Relaxed surfaces of Zr4BN (R-3m)

Miller indices refer to the conventional cell with roughly a = 3.4 Å, c = 31.5 Å. A slab's termination, or an adsorbate's site, needn't be the most stable one. Unless it was free, the lattice is the bulk crystal's, which may come from another functional.

A (01-18) slab (5 B, 5 N and 20 Zr atoms), relaxed in r2SCAN:
30
Lattice="3.3672 0 0 0 13.2084 0 0 0 24.5788" pbc="T T F"
B 1.684 1.525 7.444
Zr 0 3.133 7.533
N 1.684 8.001 7.609
Zr 0 13.05 7.564
Zr 0 6.509 7.843
Zr 0 9.465 7.791
Zr 1.684 1.434 9.828
Zr 1.684 11.333 9.901
B 0 12.994 9.879
Zr 1.684 4.758 10.007
N 0 6.312 10.02
Zr 1.684 7.904 9.985
Zr 0 6.167 12.235
Zr 0 12.891 12.239
Zr 0 3.082 12.343
N 1.684 4.625 12.289
Zr 0 9.567 12.339
B 1.684 11.229 12.289
Zr 1.684 1.345 14.594
N 0 2.937 14.559
Zr 1.684 4.491 14.571
B 0 9.464 14.7
Zr 1.684 11.125 14.678
Zr 1.684 7.816 14.751
Zr 0 2.741 16.736
Zr 0 12.992 16.787
N 1.684 1.248 16.97
Zr 0 6.116 17.046
Zr 0 9.408 17.015
B 1.684 7.724 17.135

A (0001) slab (1 B, 1 N and 4 Zr atoms), relaxed in r2SCAN with the first 2 atoms held:
6
Lattice="3.3672 0 0 -1.6836 2.916 0 0 0 22.8728" pbc="T T F"
Zr 0 1.944 9.914
Zr 1.684 0.972 12.718
Zr 0 0 7.525
N 1.684 0.972 8.68
B 0 1.944 14.097
Zr 0 0 15.356

A (01-12) slab (5 B, 5 N and 20 Zr atoms), relaxed in r2SCAN:
30
Lattice="3.3672 0 0 0 10.8523 0 0 0 27.9557" pbc="T T F"
Zr 1.684 6.326 7.503
Zr 0 0.643 7.794
B 0 4.847 7.968
N 1.684 10.203 8.291
Zr 1.684 3.426 8.874
Zr 0 8.911 9.116
Zr 0 5.858 10.208
Zr 1.684 0.32 10.439
B 1.684 4.401 11.035
N 0 9.774 11.182
Zr 0 2.938 11.785
Zr 1.684 8.407 11.903
Zr 1.684 5.334 13.209
Zr 0 10.648 13.25
B 0 3.859 13.978
N 1.684 9.285 13.978
Zr 1.684 2.384 14.746
Zr 0 7.923 14.705
Zr 1.684 10.164 16.053
Zr 0 4.78 16.171
N 0 8.796 16.774
B 1.684 3.317 16.92
Zr 1.684 7.398 17.516
Zr 0 1.86 17.748
Zr 0 9.659 18.84
Zr 1.684 4.292 19.082
N 1.684 8.367 19.664
B 0 2.872 19.987
Zr 0 7.075 20.162
Zr 1.684 1.392 20.453

A (1 0 -1 22) slab (16 B, 16 N and 64 Zr atoms), relaxed in r2SCAN:
96
Lattice="6.7343 0 0 0 23.9015 0 0 0 24.7566" pbc="T T F"
Zr 0.007 11.689 7.51
Zr 3.374 11.689 7.51
Zr 1.692 0.549 7.91
Zr 5.059 0.549 7.91
N 1.692 22.376 8.13
N 5.059 22.376 8.13
Zr 1.692 20.328 8.153
Zr 5.059 20.328 8.153
Zr 1.69 7.866 8.297
Zr 5.057 7.866 8.297
Zr 1.691 15.135 8.434
Zr 5.058 15.135 8.434
B 0.007 9.349 8.642
B 3.374 9.349 8.642
B 1.691 12.78 8.615
B 5.058 12.78 8.615
Zr 0.009 3.106 9.096
Zr 3.376 3.106 9.096
N 0.009 0.873 9.326
N 3.376 0.873 9.326
Zr 0.008 22.491 9.591
Zr 3.376 22.491 9.591
Zr 1.69 10.637 9.725
Zr 5.058 10.637 9.725
B 0.008 15.534 9.927
B 3.375 15.534 9.927
Zr 0.008 17.919 9.872
Zr 3.376 17.919 9.872
Zr 1.693 5.643 10.411
Zr 5.06 5.643 10.411
Zr 0.007 13.177 10.353
Zr 3.374 13.177 10.353
N 1.693 3.357 10.559
N 5.06 3.357 10.559
Zr 1.692 1.147 10.859
Zr 5.06 1.147 10.859
Zr 0.009 8.258 11.22
Zr 3.376 8.258 11.22
B 1.692 18.05 11.512
B 5.059 18.05 11.512
Zr 1.693 20.403 11.501
Zr 5.06 20.403 11.501
Zr 1.691 15.694 11.646
Zr 5.059 15.694 11.646
N 0.009 6.064 11.842
N 3.376 6.064 11.842
Zr 0.009 3.779 12.072
Zr 3.376 3.779 12.072
Zr 1.693 10.954 12.605
Zr 5.06 10.954 12.605
N 1.693 8.668 12.835
N 5.06 8.668 12.835
Zr 0.011 22.94 13.031
Zr 3.378 22.94 13.031
Zr 0.009 18.231 13.176
Zr 3.376 18.231 13.176
B 0.01 20.583 13.165
B 3.377 20.583 13.165
Zr 1.693 6.474 13.457
Zr 5.06 6.474 13.457
Zr 0.01 13.586 13.818
Zr 3.377 13.586 13.818
N 0.009 11.375 14.118
N 3.377 11.375 14.118
Zr 1.695 1.556 14.324
Zr 5.062 1.556 14.324
Zr 0.009 9.09 14.266
Zr 3.376 9.09 14.266
B 1.694 23.1 14.75
B 5.061 23.1 14.75
Zr 1.694 20.715 14.805
Zr 5.061 20.715 14.805
Zr 0.012 4.095 14.953
Zr 3.379 4.095 14.953
Zr 1.694 16.143 15.086
Zr 5.061 16.143 15.086
N 1.693 13.86 15.351
N 5.06 13.86 15.351
Zr 1.693 11.626 15.581
Zr 5.06 11.626 15.581
B 1.695 5.383 16.035
B 5.062 5.383 16.035
B 0.011 1.952 16.062
B 3.378 1.952 16.062
Zr 0.011 23.499 16.243
Zr 3.378 23.499 16.243
Zr 0.012 6.866 16.38
Zr 3.379 6.866 16.38
N 0.01 16.257 16.547
N 3.377 16.257 16.547
Zr 0.01 18.306 16.524
Zr 3.377 18.306 16.524
Zr 0.01 14.183 16.767
Zr 3.377 14.183 16.767
Zr 1.695 3.044 17.167
Zr 5.062 3.044 17.167

A (0 1 -1 11) slab (5 B, 5 N and 20 Zr atoms), relaxed in r2SCAN with the first 12 atoms held:
30
Lattice="3.3672 0 0 1.6836 15.1101 0 0 0 24.6919" pbc="T T F"
Zr 3.367 3.5 10.506
B 1.684 5.126 10.758
Zr 3.367 6.752 11.01
Zr 3.367 10.109 11.621
N 1.684 11.649 11.788
Zr 3.367 13.19 11.956
Zr 1.684 1.437 12.566
B 3.367 3.063 12.818
Zr 1.684 4.688 13.071
Zr 1.684 8.045 13.681
N 3.367 9.586 13.849
Zr 1.684 11.127 14.016
N 3.367 0.594 7.682
Zr 3.367 14.173 7.697
Zr 1.684 2.003 8.105
Zr 1.684 5.575 8.494
B 3.367 7.258 8.666
Zr 1.684 8.823 8.945
Zr 1.684 12.096 9.621
N 3.367 13.608 9.756
Zr 3.367 0.105 10.009
Zr 1.684 14.443 14.675
B 1.684 1.013 14.937
Zr 3.367 2.639 15.131
Zr 3.367 6.149 15.564
N 1.684 7.578 15.98
Zr 3.367 9.095 15.987
Zr 3.367 12.395 16.569
B 1.684 13.972 17.053
Zr 1.684 0.437 17.181

A (01-15) slab (5 B, 5 N and 20 Zr atoms), relaxed in r2SCAN with the first 12 atoms held:
30
Lattice="3.3672 0 0 1.6836 11.7309 0 0 0 27.6624" pbc="T T F"
Zr 1.684 3.248 11.531
B 3.367 1.637 11.866
Zr 1.684 0.026 12.2
Zr 3.367 8.4 12.808
N 1.684 6.898 13.193
Zr 3.367 5.397 13.577
Zr 3.367 2.04 14.185
B 1.684 0.429 14.52
Zr 1.684 10.549 14.854
Zr 1.684 7.192 15.462
N 3.367 5.69 15.847
Zr 1.684 4.189 16.231
Zr 3.367 10.602 7.799
N 1.684 9.188 7.912
Zr 3.367 7.774 8.457
Zr 3.367 4.516 8.829
B 1.684 2.968 9.142
Zr 3.367 1.324 9.522
Zr 1.684 9.626 10.245
N 3.367 8.077 10.631
Zr 1.684 6.55 10.95
Zr 1.684 0.779 16.891
B 1.684 10.888 17.213
Zr 3.367 9.291 17.682
Zr 3.367 5.975 18.091
N 1.684 4.51 18.531
Zr 3.367 3.049 18.638
Zr 1.684 11.395 19.489
B 3.367 9.806 20.047
Zr 1.684 8.264 20.185

A (2 0 -2 17) slab (18 B, 18 N and 72 Zr atoms), relaxed in r2SCAN:
108
Lattice="6.7343 0 0 -1.6836 27.0005 0 0 0 25.3778" pbc="T T F"
Zr -0.005 21.87 7.501
Zr 3.354 21.869 7.502
Zr 0.068 12.422 7.834
Zr 3.314 12.379 7.982
N -0.016 0.666 8.184
B 4.876 7.432 8.266
Zr 1.669 19.441 8.258
Zr 5.038 19.448 8.272
B 3.464 8.233 8.358
N 3.367 14.3 8.624
Zr 1.577 9.52 8.709
N 0.012 14.255 8.682
Zr 5.177 9.731 8.828
Zr -0.011 2.636 8.871
Zr 3.345 2.779 8.962
B 1.672 21.67 9.015
B 5.044 21.682 9.007
Zr 0.004 16.309 9.182
Zr 3.374 16.324 9.159
Zr 1.633 0.075 9.259
Zr 5.076 0.068 9.263
Zr -0.1 6.602 9.564
Zr 3.336 6.435 9.789
Zr 1.682 23.867 9.901
Zr 5.045 23.874 9.909
Zr 5.037 13.802 10.039
B 3.318 8.909 10.088
Zr 1.706 13.831 10.066
N 1.636 2.102 10.192
N 5.064 2.096 10.188
B 0.011 8.844 10.34
N 1.708 16.041 10.608
N 5.045 16.027 10.602
Zr -0.011 21.137 10.6
Zr 3.362 21.126 10.584
Zr 5.034 4.133 11.122
Zr 1.655 4.151 11.116
Zr 0.007 11.157 11.085
Zr 3.367 11.167 11.077
Zr 1.689 18.191 11.264
Zr 5.071 18.186 11.262
B -0.001 23.382 11.46
B 3.365 23.371 11.465
Zr -0.016 1.625 11.732
Zr 3.348 1.583 11.676
Zr 1.729 8.466 11.873
Zr 5.013 8.501 11.92
Zr 0.01 15.667 12.148
Zr 3.381 15.677 12.156
Zr -0.002 25.625 12.306
Zr 3.369 25.623 12.307
N -0.017 3.695 12.635
N 3.348 3.66 12.633
B 1.684 10.766 12.689
B 5.051 10.766 12.689
N 3.384 17.836 12.743
N 0.02 17.871 12.745
Zr 1.685 22.907 13.072
Zr 5.049 22.909 13.07
Zr -0.014 5.854 13.222
Zr 3.358 5.864 13.23
Zr 5.089 13.03 13.458
Zr 1.638 13.065 13.505
Zr 3.384 19.906 13.646
Zr 0.019 19.948 13.702
B 1.685 25.149 13.917
B 5.053 25.161 13.912
Zr 1.679 3.34 14.114
Zr 5.03 3.345 14.116
Zr 0 10.364 14.301
Zr 3.36 10.374 14.293
Zr 1.713 17.38 14.262
Zr 5.067 17.398 14.256
Zr 0.005 0.405 14.793
Zr 3.378 0.395 14.778
N 1.659 5.49 14.77
N 5.057 5.504 14.776
B 3.356 12.687 15.038
N 1.732 19.429 15.186
N 5.038 19.435 15.19
Zr 1.661 7.7 15.312
Zr 5.065 7.729 15.339
B 0.049 12.622 15.289
Zr 0.001 24.664 15.477
Zr 3.373 24.657 15.468
Zr 0.031 15.096 15.588
Zr 3.467 14.929 15.814
Zr 1.735 21.456 16.119
Zr 5.026 21.463 16.115
Zr -0.007 5.207 16.219
Zr 3.363 5.222 16.196
Zr 0.022 18.752 16.416
B 3.374 26.849 16.371
B 0.012 26.861 16.363
Zr 4.925 11.8 16.549
Zr 3.378 18.895 16.507
N 3.355 7.276 16.696
Zr 1.791 12.011 16.669
N 0 7.231 16.753
B -0.096 13.298 17.02
Zr 1.698 2.09 17.12
Zr 5.064 2.083 17.106
B 5.225 14.099 17.111
N 3.383 20.865 17.194
Zr 0.053 9.153 17.396
Zr 3.299 9.109 17.544
Zr 1.689 26.662 17.876
Zr 5.064 26.663 17.875

A (1 0 -1 28) slab (10 B, 10 N and 40 Zr atoms), relaxed in r2SCAN with the first 22 atoms held:
60
Lattice="3.3672 0 0 0 29.2357 0 0 0 25.6359" pbc="T T F"
Zr 1.684 3.715 10.807
N 1.684 1.464 11.221
B 1.684 16.082 11.221
Zr 1.684 28.449 11.634
Zr 1.684 13.787 11.746
Zr 0 21.091 11.76
Zr 0 6.429 11.872
N 0 4.179 12.285
B 0 18.797 12.285
Zr 0 1.928 12.699
Zr 0 16.502 12.811
Zr 1.684 23.806 12.825
Zr 1.684 9.144 12.937
N 1.684 6.893 13.35
B 1.684 21.511 13.35
Zr 1.684 4.643 13.764
Zr 1.684 19.217 13.876
Zr 0 26.52 13.89
Zr 0 11.859 14.002
N 0 9.608 14.415
B 0 24.226 14.415
Zr 0 7.357 14.829
Zr 0 9.73 7.687
Zr 0 24.854 7.775
N 0 22.799 8.208
Zr 1.684 5.886 8.525
B 0 7.42 8.538
Zr 0 20.766 8.508
Zr 1.684 12.868 8.566
Zr 1.684 27.56 8.704
B 1.684 10.599 8.941
N 1.684 25.332 9.108
Zr 1.684 23.066 9.645
Zr 0 15.695 9.667
Zr 0 1.025 9.753
Zr 1.684 8.452 9.922
B 0 13.39 10.058
N 0 28.046 10.135
Zr 0 11.06 10.637
Zr 0 25.797 10.613
Zr 1.684 18.424 10.687
Zr 0 21.884 14.949
Zr 1.684 0.012 14.999
Zr 1.684 14.511 15.023
N 1.684 12.262 15.5
B 1.684 26.917 15.578
Zr 0 2.62 15.714
Zr 1.684 10.047 15.883
Zr 0 17.242 15.991
Zr 1.684 24.613 15.969
N 0 14.976 16.528
B 0 0.473 16.694
Zr 0 12.748 16.932
B 1.684 3.652 17.098
Zr 0 5.186 17.111
Zr 1.684 19.542 17.128
Zr 0 27.439 17.07
N 1.684 17.509 17.428
Zr 1.684 1.342 17.949
Zr 1.684 15.454 17.861

A (1 0 -1 34) slab (12 B, 12 N and 48 Zr atoms), relaxed in r2SCAN with the first 32 atoms held:
72
Lattice="3.3672 0 0 0 34.7304 0 0 0 27.8703" pbc="T T F"
N 0 12.532 11.637
B 1.684 29.897 11.637
Zr 0 0.199 11.868
Zr 1.684 17.527 11.982
Zr 0 10.311 12.188
Zr 1.684 27.639 12.302
N 1.684 15.307 12.533
B 0 32.672 12.533
Zr 1.684 2.974 12.764
Zr 0 20.302 12.879
Zr 1.684 13.086 13.084
Zr 0 30.414 13.199
B 1.684 0.716 13.43
N 0 18.081 13.43
Zr 0 5.749 13.661
Zr 1.684 23.077 13.775
Zr 0 15.86 13.981
Zr 1.684 33.189 14.095
B 0 3.491 14.326
N 1.684 20.856 14.326
Zr 1.684 8.524 14.557
Zr 0 25.852 14.672
Zr 1.684 18.635 14.877
Zr 0 1.233 14.992
B 1.684 6.266 15.223
N 0 23.631 15.223
Zr 0 11.299 15.453
Zr 1.684 28.627 15.568
Zr 0 21.41 15.773
Zr 1.684 4.008 15.888
B 0 9.041 16.119
N 1.684 26.406 16.119
Zr 0 3.978 7.61
N 0 2.016 8.159
Zr 1.684 6.599 8.46
Zr 0 23.556 8.519
N 1.684 4.328 8.989
Zr 1.684 26.366 9.229
Zr 0 9.271 9.312
Zr 1.684 2.064 9.363
N 0 7.105 9.866
B 1.684 24.159 9.953
Zr 0 29.324 10.136
Zr 1.684 12.008 10.22
Zr 0 4.904 10.461
Zr 1.684 21.901 10.474
N 1.684 9.828 10.719
B 0 27.063 10.683
Zr 1.684 32.167 11.003
Zr 0 14.751 11.122
Zr 1.684 7.627 11.342
Zr 0 24.764 11.481
Zr 1.684 14.175 16.358
Zr 0 31.339 16.388
Zr 1.684 24.157 16.644
Zr 0 6.798 16.739
N 0 29.121 17.032
B 1.684 11.867 17.054
Zr 0 16.998 17.25
Zr 1.684 33.999 17.342
Zr 0 26.928 17.532
Zr 1.684 9.606 17.637
N 1.684 31.814 17.845
B 0 14.692 17.978
Zr 1.684 19.904 18.179
Zr 1.684 29.683 18.427
Zr 0 12.434 18.537
B 1.684 17.56 18.841
Zr 0 32.296 19.204
Zr 1.684 15.333 19.466
B 0 20.109 19.649
Zr 0 18.009 20.365

A (20-25) slab (16 B, 16 N and 64 Zr atoms), relaxed in r2SCAN with the first 36 atoms held:
96
Lattice="6.7343 0 0 -1.6836 21.8997 0 0 0 26.1673" pbc="T T F"
B 1.684 6.284 11.054
B 5.051 6.284 11.054
Zr 0 18.636 11.233
Zr 3.367 18.636 11.233
Zr 1.684 21.586 11.559
Zr 5.051 21.586 11.559
N 1.684 11.921 11.765
N 5.051 11.921 11.765
Zr 1.684 2.256 11.971
Zr 5.051 2.256 11.971
Zr 0 5.205 12.297
Zr 3.367 5.205 12.297
B 1.684 17.557 12.476
B 5.051 17.557 12.476
Zr 1.684 8.01 12.655
Zr 5.051 8.01 12.655
Zr 0 10.959 12.981
Zr 3.367 10.959 12.981
N 0 1.294 13.187
N 3.367 1.294 13.187
Zr 1.684 13.529 13.393
Zr 5.051 13.529 13.393
Zr 0 16.479 13.718
Zr 3.367 16.479 13.718
B 0 6.931 13.897
B 3.367 6.931 13.897
Zr 1.684 19.283 14.077
Zr 5.051 19.283 14.077
Zr 1.684 0.333 14.402
Zr 5.051 0.333 14.402
N 0 12.568 14.608
N 3.367 12.568 14.608
Zr 0 2.903 14.814
Zr 3.367 2.903 14.814
Zr 1.684 5.852 15.14
Zr 5.051 5.852 15.14
Zr -0.022 15.395 7.818
Zr 3.367 15.399 7.814
N 3.361 0.038 7.917
N 5.041 21.887 7.941
Zr 1.681 12.725 8.141
Zr 5.049 12.738 8.135
Zr 1.677 17.888 8.225
Zr 5.044 17.904 8.244
B 3.174 5.667 8.42
B 1.702 6.453 8.599
Zr 0.005 20.97 8.642
Zr 3.344 20.977 8.663
N 0.001 11.518 8.972
N 3.365 11.517 8.976
Zr -0.011 1.599 9.217
Zr 3.346 1.649 9.172
Zr 4.993 4.678 9.373
B -0.004 16.963 9.544
B 3.36 16.961 9.544
Zr 1.61 4.423 9.61
Zr 0.004 7.425 9.874
Zr 3.381 7.479 9.891
Zr 1.68 10.498 10.104
Zr 5.054 10.521 10.092
N 1.694 0.594 10.311
N 5.023 0.65 10.305
Zr 0.002 13.066 10.705
Zr 3.363 13.063 10.704
Zr 1.676 15.861 10.754
Zr 5.047 15.861 10.754
B 3.382 18.247 15.369
B -0.06 18.136 15.51
Zr -0.005 8.592 15.677
Zr 3.365 8.597 15.689
Zr 1.68 11.398 15.655
Zr 5.052 11.394 15.653
N 1.679 1.938 15.953
N 5.042 1.896 15.952
Zr -0.007 13.93 16.296
Zr 3.369 13.922 16.317
Zr 1.74 16.938 16.427
Zr 4.964 17.004 16.517
Zr -0.104 20.181 16.745
B 1.681 7.444 16.87
B 5.046 7.448 16.875
Zr 3.249 19.93 16.942
Zr -0.012 0.986 17.207
Zr 3.36 0.958 17.196
Zr 1.694 3.525 17.416
Zr 5.048 3.513 17.394
N 1.681 12.893 17.417
N 5.048 12.891 17.421
B 0.014 18.048 17.501
B 1.449 18.808 17.836
Zr -0.004 6.467 18.157
Zr 3.361 6.472 18.163
Zr -0.003 11.681 18.235
Zr 3.366 11.663 18.235
Zr 1.673 8.991 18.61
Zr 5.054 8.994 18.614

A (1 0 -1 25) slab (18 B, 18 N and 72 Zr atoms), relaxed in r2SCAN with the first 48 atoms held:
108
Lattice="6.7343 0 0 -1.6836 26.5425 0 0 0 28.0727" pbc="T T F"
B 1.684 25.13 11.929
B 5.051 25.13 11.929
Zr 0 15.459 12.192
Zr 3.367 15.459 12.192
Zr 1.684 22.816 12.362
Zr 5.051 22.816 12.362
N 0 13.194 12.515
N 3.367 13.194 12.515
Zr 1.684 3.571 12.668
Zr 5.051 3.571 12.668
Zr 0 10.929 12.838
Zr 3.367 10.929 12.838
B 1.684 1.257 13.102
B 5.051 1.257 13.102
Zr 1.684 18.129 13.365
Zr 5.051 18.129 13.365
Zr 0 25.486 13.535
Zr 3.367 25.486 13.535
N 1.684 15.864 13.688
N 5.051 15.864 13.688
Zr 0 6.241 13.841
Zr 3.367 6.241 13.841
Zr 1.684 13.598 14.011
Zr 5.051 13.598 14.011
B 0 3.927 14.275
B 3.367 3.927 14.275
Zr 0 20.799 14.538
Zr 3.367 20.799 14.538
Zr 0 1.613 14.708
Zr 3.367 1.613 14.708
N 0 18.533 14.861
N 3.367 18.533 14.861
Zr 1.684 8.911 15.014
Zr 5.051 8.911 15.014
Zr 0 16.268 15.184
Zr 3.367 16.268 15.184
B 1.684 6.597 15.448
B 5.051 6.597 15.448
Zr 1.684 23.468 15.711
Zr 5.051 23.468 15.711
Zr 1.684 4.283 15.881
Zr 5.051 4.283 15.881
N 1.684 21.203 16.034
N 5.051 21.203 16.034
Zr 0 11.58 16.187
Zr 3.367 11.58 16.187
Zr 1.684 18.938 16.357
Zr 5.051 18.938 16.357
Zr 0 5.089 7.645
Zr 3.367 5.09 7.644
N 0 3.082 7.995
N 3.367 3.083 7.992
Zr 1.684 7.611 8.755
Zr 5.051 7.611 8.756
B 3.532 20.297 8.983
N 1.684 5.298 9.053
N 5.051 5.298 9.053
Zr 4.991 22.101 9.128
Zr 1.685 3.011 9.196
Zr 5.049 3.012 9.195
Zr 1.774 21.88 9.217
B 4.973 19.82 9.537
Zr 0 10.179 9.871
Zr 3.368 10.179 9.871
N 0 7.974 10.207
N 3.367 7.974 10.208
Zr 3.359 24.724 10.364
Zr -0.004 24.755 10.358
Zr 0 5.725 10.573
Zr 3.367 5.724 10.572
B 0.012 22.381 10.67
B 3.364 22.438 10.78
Zr 1.684 12.816 11.049
Zr 5.051 12.817 11.05
Zr -0.07 20.054 11.118
N 1.684 10.599 11.328
N 5.051 10.599 11.328
Zr 3.374 20.034 11.258
Zr 0.001 0.908 11.512
Zr 3.363 0.913 11.516
Zr 1.684 8.346 11.727
Zr 5.051 8.346 11.727
B 0 9.261 16.686
B 3.367 9.261 16.686
Zr -0.001 25.988 16.889
Zr 3.368 25.987 16.871
Zr 0 6.968 17.011
Zr 3.367 6.968 17.011
N 0 23.746 17.208
N 3.367 23.746 17.214
Zr 1.685 14.356 17.29
Zr 5.051 14.357 17.289
Zr 0.001 21.537 17.508
Zr 3.369 21.534 17.511
B 1.684 11.995 17.857
B 5.051 11.996 17.857
Zr 1.684 9.696 18.21
Zr 5.051 9.697 18.21
Zr 0.009 17.118 18.574
Zr 3.368 17.113 18.575
Zr 1.682 24.092 18.583
Zr 5.052 24.09 18.585
B 0.001 14.82 18.867
B 3.369 14.816 18.87
Zr 3.369 12.548 19.377
Zr 0 12.551 19.377
Zr 1.684 15.263 20.36
Zr 5.052 15.265 20.36

A (10-11) slab (10 B, 10 N and 40 Zr atoms), relaxed in r2SCAN:
60
Lattice="3.3672 0 0 0 21.4419 0 0 0 29.5202" pbc="T T F"
Zr 0 17.176 7.829
Zr 1.684 6.854 7.877
N 0 21.323 8.026
Zr 1.684 20.3 8.639
B 0 5.527 8.713
B 1.684 15.926 8.724
Zr 0 9.627 8.808
Zr 1.684 12.091 9.432
Zr 0 1.322 9.482
Zr 1.684 4.334 9.92
Zr 0 14.895 10.039
N 1.684 0.211 10.453
N 0 10.963 10.506
Zr 1.684 17.622 10.542
Zr 0 6.991 10.655
Zr 1.684 9.83 11.533
Zr 0 20.556 11.62
B 1.684 5.765 11.796
B 0 16.482 11.775
Zr 0 12.35 12.24
Zr 1.684 1.644 12.282
Zr 0 4.538 12.89
Zr 1.684 15.262 12.898
N 1.684 11.227 13.322
N 0 0.535 13.36
Zr 0 17.958 13.623
Zr 1.684 7.241 13.652
Zr 0 10.115 14.395
Zr 1.684 20.852 14.441
B 0 6.021 14.76
B 1.684 16.742 14.76
Zr 0 1.928 15.125
Zr 1.684 12.633 15.079
Zr 1.684 4.802 15.868
Zr 0 15.527 15.897
N 1.684 0.815 16.198
N 0 11.507 16.16
Zr 0 7.505 16.631
Zr 1.684 18.223 16.622
Zr 1.684 10.399 17.238
Zr 0 21.135 17.28
B 1.684 6.278 17.724
B 0 17.002 17.745
Zr 0 12.929 17.9
Zr 1.684 2.213 17.987
Zr 0 5.052 18.865
N 0 1.079 19.014
Zr 1.684 15.863 18.978
N 1.684 11.832 19.068
Zr 0 18.589 19.481
Zr 1.684 7.709 19.601
Zr 0 10.72 20.038
Zr 1.684 21.393 20.088
Zr 0 2.416 20.712
B 0 6.516 20.807
B 1.684 17.559 20.796
Zr 1.684 13.185 20.882
N 0 12.161 21.494
Zr 1.684 5.189 21.643
Zr 0 16.309 21.691

A (1 0 -1 31) slab (11 B, 11 N and 44 Zr atoms), relaxed in r2SCAN with the first 30 atoms held:
66
Lattice="3.3672 0 0 -1.6836 31.9681 0 0 0 27.2903" pbc="T T F"
Zr 1.684 7.744 11.399
Zr 0 14.963 11.396
B 0 27.338 11.397
Zr 0 0.394 11.769
N 0 12.728 11.884
Zr 0 25.062 11.999
Zr 0 10.492 12.373
Zr 1.684 17.712 12.37
B 1.684 30.086 12.371
Zr 1.684 3.142 12.743
N 1.684 15.476 12.858
Zr 1.684 27.81 12.973
B 1.684 0.867 13.345
Zr 1.684 13.241 13.346
Zr 0 20.461 13.343
Zr 0 5.891 13.717
N 0 18.225 13.832
Zr 0 30.559 13.947
B 0 3.615 14.319
Zr 0 15.99 14.32
Zr 1.684 23.209 14.317
Zr 1.684 8.64 14.691
N 1.684 20.974 14.806
Zr 0 1.34 14.921
B 1.684 6.364 15.293
Zr 1.684 18.738 15.294
Zr 0 25.958 15.291
Zr 0 11.388 15.665
N 0 23.722 15.78
Zr 1.684 4.088 15.895
Zr 0 4.235 7.59
N 0 2.26 8.096
Zr 1.684 21.088 8.101
Zr 1.684 6.837 8.499
Zr 0 23.878 8.89
N 1.684 4.553 8.975
Zr 1.684 2.279 9.299
Zr 0 9.502 9.474
B 0 21.652 9.552
N 0 7.305 9.918
Zr 1.684 26.808 9.881
Zr 0 19.381 10.013
B 1.684 24.532 10.365
Zr 0 5.083 10.464
Zr 1.684 12.224 10.455
Zr 0 29.627 10.827
N 1.684 10.005 10.897
Zr 1.684 22.212 11.097
Zr 0 21.463 16.241
Zr 1.684 28.648 16.187
B 0 9.107 16.329
Zr 1.684 14.233 16.629
Zr 0 6.846 16.825
N 1.684 26.411 16.767
Zr 1.684 24.205 17.207
Zr 0 31.28 17.214
B 1.684 11.909 17.285
Zr 0 17.109 17.635
N 0 29.08 17.657
Zr 1.684 9.644 17.824
B 0 14.748 18.236
Zr 0 26.933 18.178
Zr 0 12.499 18.794
Zr 1.684 29.524 19.027
B 1.684 17.275 19.112
Zr 1.684 15.156 19.77

A (02-21) slab (16 B, 16 N and 64 Zr atoms), relaxed in r2SCAN with the first 34 atoms held:
96
Lattice="6.7343 0 0 -1.6836 21.3757 0 0 0 26.6521" pbc="T T F"
Zr 1.684 19.993 11.329
Zr 5.051 19.993 11.329
Zr 0 6.482 11.687
Zr 3.367 6.482 11.687
N 0 10.489 11.87
N 3.367 10.489 11.87
Zr 0 14.496 12.052
Zr 3.367 14.496 12.052
Zr 1.684 0.985 12.41
Zr 5.051 0.985 12.41
B 1.684 5.112 12.598
B 5.051 5.112 12.598
Zr 1.684 9.239 12.786
Zr 5.051 9.239 12.786
Zr 1.684 17.104 13.144
Zr 5.051 17.104 13.144
N 1.684 21.11 13.326
N 5.051 21.11 13.326
Zr 0 3.742 13.508
Zr 3.367 3.742 13.508
Zr 0 11.606 13.866
Zr 3.367 11.606 13.866
B 0 15.733 14.054
B 3.367 15.733 14.054
Zr 0 19.86 14.242
Zr 3.367 19.86 14.242
Zr 1.684 6.349 14.6
Zr 5.051 6.349 14.6
N 1.684 10.356 14.783
N 5.051 10.356 14.783
Zr 1.684 14.363 14.965
Zr 5.051 14.363 14.965
Zr 0 0.852 15.323
Zr 3.367 0.852 15.323
Zr -0.03 4.011 7.814
Zr 3.341 3.961 7.854
N -1.621 21.02 7.873
B -0.296 17.01 8.285
Zr 3.321 12.13 8.488
Zr -0.024 12.229 8.532
B 5.052 17.828 8.533
Zr -0.091 19.776 8.535
Zr 3.569 19.859 8.51
Zr 1.671 6.471 8.571
Zr 5.033 6.467 8.57
Zr 1.381 15.107 8.912
Zr 5.035 15.173 8.919
N 1.666 10.833 9.036
N 5.033 10.842 9.024
Zr 0.054 1.024 9.416
Zr 3.408 1.059 9.608
B -0.013 5.312 9.64
B 3.354 5.32 9.645
Zr -0.013 9.536 9.865
Zr 3.365 9.505 9.897
Zr 3.328 17.285 10.312
N 0.009 21.245 10.371
N 3.418 21.236 10.359
Zr 1.667 3.906 10.521
Zr 5.044 3.903 10.521
Zr 0.003 17.373 10.563
Zr 1.676 11.846 11.108
Zr 5.049 11.855 11.103
B 1.68 15.815 11.073
B 5.016 15.86 11.139
B 3.402 4.985 15.514
Zr 0.008 8.999 15.544
Zr 3.369 8.99 15.549
B 0.004 5.03 15.58
Zr 1.68 3.472 16.089
Zr 0.016 16.939 16.132
Zr 3.374 16.942 16.131
Zr 5.09 3.561 16.34
N -0.009 20.976 16.281
N 3.316 20.985 16.293
Zr 1.697 11.309 16.787
Zr 5.053 11.34 16.755
B 1.696 15.533 17.012
B 5.064 15.525 17.007
Zr 5.01 19.786 17.044
Zr 1.63 19.821 17.236
N 0.017 10.012 17.616
N 3.384 10.004 17.628
Zr 0.302 5.738 17.74
Zr 3.383 5.673 17.734
Zr 4.849 0.986 18.142
Zr 1.774 1.069 18.117
B 3.366 3.018 18.119
Zr 1.708 8.616 18.12
Zr 0.012 14.375 18.082
Zr 3.385 14.378 18.082
Zr 5.096 8.716 18.164
B 1.98 3.836 18.367
Zr 1.713 16.834 18.838
Zr 5.077 16.884 18.798
N 1.621 21.201 18.779
